Relaxed structures: Y2CBrCl

The Cl and Br atoms of Y2CBrCl were arranged in different patterns on the sites that they share. All patterns used one cell of 15 atoms with 6 of these sites, and the atoms and the lattice relaxed.

Y2CBrCl (P1), relaxed in HSE06+D3 (VASP):
15
Lattice="-5.572 -3.2163 0.019 5.5722 -3.2167 -0.0419 1.8058 1.1057 9.6543" pbc="T T T"
Y 0.016 -4.299 1.304
Y -1.859 -1.083 1.325
Y 1.865 -1.066 1.295
Cl -3.701 -2.155 3.046
Br 0.023 -2.152 3.235
Br 3.73 -2.16 3.215
Br -1.931 -3.17 6.389
Cl 1.789 -3.174 6.576
Cl 5.508 -3.171 6.555
Y -0.049 -4.256 8.305
Y 3.656 -4.238 8.275
Y 1.789 -1.04 8.307
C -0.051 -2.111 9.641
C 3.663 -2.11 9.619
C -3.766 -2.111 9.661

Y2CBrCl (P1), relaxed in rev-vdW-DF2 (VASP):
15
Lattice="-5.5677 -3.2135 0.0222 5.5683 -3.2146 -0.046 1.7972 1.1066 9.4869" pbc="T T T"
Y 0.017 -4.296 1.311
Y -1.856 -1.082 1.334
Y 1.865 -1.065 1.301
Cl -3.697 -2.153 3.069
Br 3.729 -2.162 3.228
Br 0.028 -2.149 3.25
Br -1.941 -3.164 6.212
Cl 1.779 -3.171 6.388
Cl 5.497 -3.167 6.365
Y -0.057 -4.251 8.13
Y 3.646 -4.233 8.099
Y 1.78 -1.038 8.132
C 3.653 -2.107 9.449
C -3.771 -2.107 9.496
C -0.058 -2.108 9.474

Y2CBrCl (P1), relaxed in r2SCAN+D3(BJ) (VASP):
15
Lattice="-5.5817 -3.2217 0.0219 5.5823 -3.2227 -0.0455 1.8025 1.1091 9.4913" pbc="T T T"
Y 0.017 -4.307 1.312
Y -1.862 -1.085 1.334
Y 1.869 -1.067 1.301
Cl -3.706 -2.158 3.062
Br 0.027 -2.154 3.243
Br 3.738 -2.166 3.221
Br -1.944 -3.173 6.223
Cl 1.784 -3.179 6.399
Cl 5.511 -3.175 6.376
Y -0.056 -4.262 8.134
Y 3.656 -4.244 8.103
Y 1.785 -1.041 8.136
C -3.78 -2.113 9.501
C -0.058 -2.113 9.478
C 3.663 -2.113 9.454

Y2CBrCl (Cm), Cm order, relaxed in rev-vdW-DF2 (VASP):
{"group": "Cm", "cell": {"a": 6.429, "b": 11.134, "c": 9.763, "beta": 103.49}, "sites": [["Br", "2a", 0.3754, 0.5, 0.6529], ["Br", "4b", 0.4551, 0.3328, 0.3419], ["C", "2a", 0.1659, 0.5, 0.9975], ["C", "4b", 0.1657, 0.1666, 0.9972], ["Cl", "2a", 0.4458, 0, 0.3204], ["Cl", "4b", 0.3853, 0.1665, 0.6739], ["Y", "2a", 0.0502, 0, 0.1374], ["Y", "2a", 0.2838, 0, 0.8555], ["Y", "4b", 0.0484, 0.3343, 0.1384], ["Y", "4b", 0.2819, 0.3323, 0.8567]]}

Y2CBrCl (Cm), Cm order, relaxed in r2SCAN+D3(BJ) (VASP):
{"group": "Cm", "cell": {"a": 6.446, "b": 11.162, "c": 9.768, "beta": 103.52}, "sites": [["Br", "2a", 0.4574, 0, 0.3462], ["Br", "4b", 0.3786, 0.1672, 0.659], ["C", "2a", 0.1674, 0.5, 0.0025], ["C", "4b", 0.1676, 0.1666, 0.0028], ["Cl", "2a", 0.3877, 0.5, 0.6804], ["Cl", "4b", 0.4478, 0.3334, 0.3253], ["Y", "2a", 0.0495, 0, 0.1444], ["Y", "2a", 0.2831, 0, 0.8626], ["Y", "4b", 0.0515, 0.3323, 0.1432], ["Y", "4b", 0.285, 0.3343, 0.8617]]}

Y2CBrCl (Cm), R3m order, relaxed in HSE06+D3 (VASP):
{"group": "Cm", "cell": {"a": 6.437, "b": 3.716, "c": 9.839, "beta": 102.6}, "sites": [["Br", "2a", 0.2222, 0, 0.6668], ["C", "2a", 0.0017, 0, 0.0054], ["Cl", "2a", 0.2744, 0.5, 0.3232], ["Y", "2a", 0.1224, 0.5, 0.8672], ["Y", "2a", 0.3814, 0, 0.1441]]}

Y2CBrCl (Cm), R3m order, relaxed in rev-vdW-DF2 (VASP):
{"group": "Cm", "cell": {"a": 6.432, "b": 3.714, "c": 9.663, "beta": 102.83}, "sites": [["Br", "2a", 0.2195, 0, 0.6586], ["C", "2a", 0.0018, 0, 0.0055], ["Cl", "2a", 0.277, 0.5, 0.331], ["Y", "2a", 0.1212, 0.5, 0.8639], ["Y", "2a", 0.3825, 0, 0.1476]]}

Y2CBrCl (started in Cm), R3m order, relaxed in r2SCAN+D3(BJ) (VASP):
{"group": "R3m", "cell": {"a": 3.723, "c": 28.272}, "sites": [["Br", "3a", 0, 0, 0.2199], ["C", "3a", 0, 0, 0.0019], ["Cl", "3a", 0, 0, 0.7768], ["Y", "3a", 0, 0, 0.3826], ["Y", "3a", 0, 0, 0.6213]]}
